Relaxed surfaces of MnTi7Fe16Si8 (Fm-3m)

Miller indices refer to the conventional cell with roughly a = 11.3 Å. A slab's termination, or an adsorbate's site, needn't be the most stable one. Unless it was free, the lattice is the bulk crystal's, which may come from another functional.

A (110) slab (48 Fe, 3 Mn, 24 Si and 21 Ti atoms, net moment 7.5 μB), relaxed in r2SCAN with the first 32 atoms held:
96
Lattice="7.966 0 0 0 11.2657 0 0 0 24.6748" pbc="T T F"
Fe 3.983 1.407 11.349
Fe 3.983 4.237 11.333
Si 1.997 5.633 11.344
Si 5.969 5.633 11.344
Fe 3.983 7.029 11.333
Fe 3.983 9.858 11.349
Si 1.986 0 11.356
Si 5.98 0 11.356
Fe 0 1.396 11.368
Ti 1.992 2.816 11.35
Ti 5.975 2.816 11.35
Fe 0 4.225 11.351
Fe 0 7.04 11.351
Ti 1.992 8.449 11.35
Ti 5.975 8.449 11.35
Fe 0 9.87 11.368
Mn 0 0 13.342
Ti 3.983 0 13.342
Fe 1.974 1.396 13.342
Fe 5.992 1.396 13.342
Si 0 2.808 13.342
Si 3.983 2.816 13.342
Fe 1.99 4.225 13.342
Fe 5.976 4.225 13.342
Ti 0 5.633 13.342
Ti 3.983 5.633 13.342
Fe 1.99 7.04 13.342
Fe 5.976 7.04 13.342
Si 3.983 8.449 13.342
Si 0 8.458 13.342
Fe 1.974 9.87 13.342
Fe 5.992 9.87 13.342
Ti 2.011 2.822 7.234
Ti 5.955 2.822 7.234
Ti 2.011 8.444 7.234
Ti 5.955 8.444 7.234
Fe 0 4.293 7.346
Fe 0 6.973 7.346
Si 1.982 0 7.391
Si 5.984 0 7.391
Fe 3.983 1.339 7.361
Fe 0 1.362 7.354
Fe 3.983 4.314 7.446
Si 2.002 5.633 7.4
Si 5.964 5.633 7.4
Fe 3.983 6.952 7.446
Fe 0 9.904 7.354
Fe 3.983 9.927 7.361
Fe 1.991 1.436 9.341
Fe 5.975 1.436 9.341
Si 0 2.826 9.324
Si 3.983 2.816 9.341
Si 0 8.44 9.324
Si 3.983 8.45 9.341
Fe 1.991 9.83 9.341
Fe 5.975 9.83 9.341
Ti 0 0 9.365
Ti 3.983 0 9.368
Fe 2.02 4.221 9.351
Fe 5.946 4.221 9.351
Ti 0 5.633 9.367
Mn 3.983 5.633 9.39
Fe 2.02 7.045 9.351
Fe 5.946 7.045 9.351
Fe 0 1.356 15.308
Ti 1.99 2.818 15.329
Ti 5.976 2.818 15.329
Si 1.984 5.633 15.332
Si 5.983 5.633 15.332
Ti 1.99 8.448 15.329
Ti 5.976 8.448 15.329
Fe 0 9.91 15.308
Si 2.002 0 15.37
Si 5.964 0 15.37
Fe 3.983 1.383 15.35
Fe 0 4.246 15.355
Fe 3.983 4.244 15.356
Fe 0 7.02 15.355
Fe 3.983 7.022 15.356
Fe 3.983 9.882 15.35
Fe 2.016 1.498 17.335
Fe 5.95 1.498 17.335
Si 0 2.812 17.295
Si 3.983 2.819 17.287
Fe 1.983 4.208 17.343
Fe 5.983 4.208 17.343
Fe 1.983 7.058 17.343
Fe 5.983 7.058 17.343
Si 3.983 8.446 17.287
Si 0 8.454 17.295
Fe 2.016 9.768 17.335
Fe 5.95 9.768 17.335
Ti 0 0 17.415
Mn 3.983 5.633 17.434
Ti 3.983 0 17.482
Ti 0 5.633 17.487

A (111) slab (32 Fe, 2 Mn, 16 Si and 14 Ti atoms, net moment 3 μB), relaxed in r2SCAN with the first 24 atoms held:
64
Lattice="7.966 0 0 -3.983 6.8988 0 0 0 26.8959" pbc="T T F"
Si 1.986 1.146 11.411
Si 5.98 1.146 11.411
Si 0 4.599 11.416
Si 3.983 4.606 11.411
Fe 0 0 12.207
Fe 3.983 0.001 12.229
Fe 1.993 3.449 12.229
Fe 5.973 3.449 12.229
Ti 0 2.3 13.042
Ti 3.983 2.3 13.042
Ti -1.992 5.749 13.042
Ti 1.992 5.749 13.042
Fe 1.993 1.15 13.854
Fe 5.973 1.15 13.854
Fe 0 4.599 13.876
Fe 3.983 4.598 13.854
Si 0 0 14.668
Si -1.986 3.453 14.673
Si 1.986 3.453 14.673
Si 0 6.892 14.673
Fe 0 2.32 15.488
Fe 3.983 2.3 15.479
Fe -1.974 5.739 15.488
Fe 1.974 5.739 15.488
Fe 3.983 0.025 7.414
Fe 2.013 3.437 7.414
Fe 5.953 3.437 7.414
Fe 0 0 7.48
Si 0 2.343 8.222
Si -1.954 5.727 8.222
Si 1.954 5.727 8.222
Si 3.983 2.3 8.254
Fe 1.96 1.132 8.924
Fe 6.006 1.132 8.924
Fe 3.983 4.635 8.924
Fe 0 4.599 8.972
Mn 0 0 9.784
Ti -1.99 3.45 9.786
Ti 1.99 3.45 9.786
Ti 0 6.897 9.786
Fe 0 2.272 10.61
Fe 3.983 2.3 10.622
Fe -2.015 5.763 10.61
Fe 2.015 5.763 10.61
Ti 1.993 1.15 16.303
Ti 5.974 1.15 16.303
Mn 0 4.599 16.253
Ti 3.983 4.598 16.303
Fe 0 0 17.135
Fe -1.955 3.47 17.124
Fe 1.955 3.47 17.124
Fe 0 6.857 17.124
Si 3.983 2.3 17.945
Si 0 2.278 17.959
Si -2.01 5.76 17.959
Si 2.01 5.76 17.959
Fe 0 4.599 18.558
Fe 1.998 1.154 18.715
Fe 5.968 1.154 18.715
Fe 3.983 4.592 18.715
Ti -1.879 3.514 19.524
Ti 1.879 3.514 19.524
Ti 0 6.769 19.524
Ti 0 0 19.553

A (100) slab (32 Fe, 2 Mn, 16 Si and 14 Ti atoms, net moment 29.4 μB), relaxed in r2SCAN with the first 32 atoms held:
64
Lattice="7.966 0 0 0 7.966 0 0 0 24.5651" pbc="T T F"
Fe 1.99 0 10.165
Fe 5.976 0 10.165
Fe 0 1.99 10.165
Fe 3.983 2.009 10.153
Fe 2.009 3.983 10.153
Fe 5.957 3.983 10.153
Fe 0 5.976 10.165
Fe 3.983 5.957 10.153
Si 0 0 11.582
Si 3.983 0 11.574
Ti 1.992 1.992 11.574
Ti 5.975 1.992 11.574
Si 0 3.983 11.574
Si 3.983 3.983 11.565
Ti 1.992 5.975 11.574
Ti 5.975 5.975 11.574
Fe 1.974 0 12.994
Fe 5.992 0 12.994
Fe 0 1.974 12.994
Fe 3.983 1.993 12.983
Fe 1.993 3.983 12.983
Fe 5.973 3.983 12.983
Fe 0 5.992 12.994
Fe 3.983 5.973 12.983
Mn 0 0 14.39
Ti 3.983 0 14.39
Si 1.986 1.986 14.39
Si 5.98 1.986 14.39
Ti 0 3.983 14.39
Ti 3.983 3.983 14.39
Si 1.986 5.98 14.39
Si 5.98 5.98 14.39
Fe 2.032 0 7.112
Fe 5.934 0 7.112
Fe 0 2.032 7.112
Fe 3.983 2.075 7.116
Fe 2.075 3.983 7.116
Fe 5.891 3.983 7.116
Fe 0 5.934 7.112
Fe 3.983 5.891 7.116
Ti 0 0 8.698
Ti 3.983 0 8.729
Ti 0 3.983 8.729
Mn 3.983 3.983 8.721
Si 2.007 2.007 8.762
Si 5.959 2.007 8.762
Si 2.007 5.959 8.762
Si 5.959 5.959 8.762
Fe 1.967 0 15.817
Fe 5.999 0 15.817
Fe 0 1.967 15.817
Fe 3.983 1.993 15.833
Fe 1.993 3.983 15.833
Fe 5.973 3.983 15.833
Fe 0 5.999 15.817
Fe 3.983 5.973 15.833
Si 0 0 17.166
Si 3.983 0 17.166
Si 0 3.983 17.166
Si 3.983 3.983 17.177
Ti 1.989 1.989 17.323
Ti 5.977 1.989 17.323
Ti 1.989 5.977 17.323
Ti 5.977 5.977 17.323
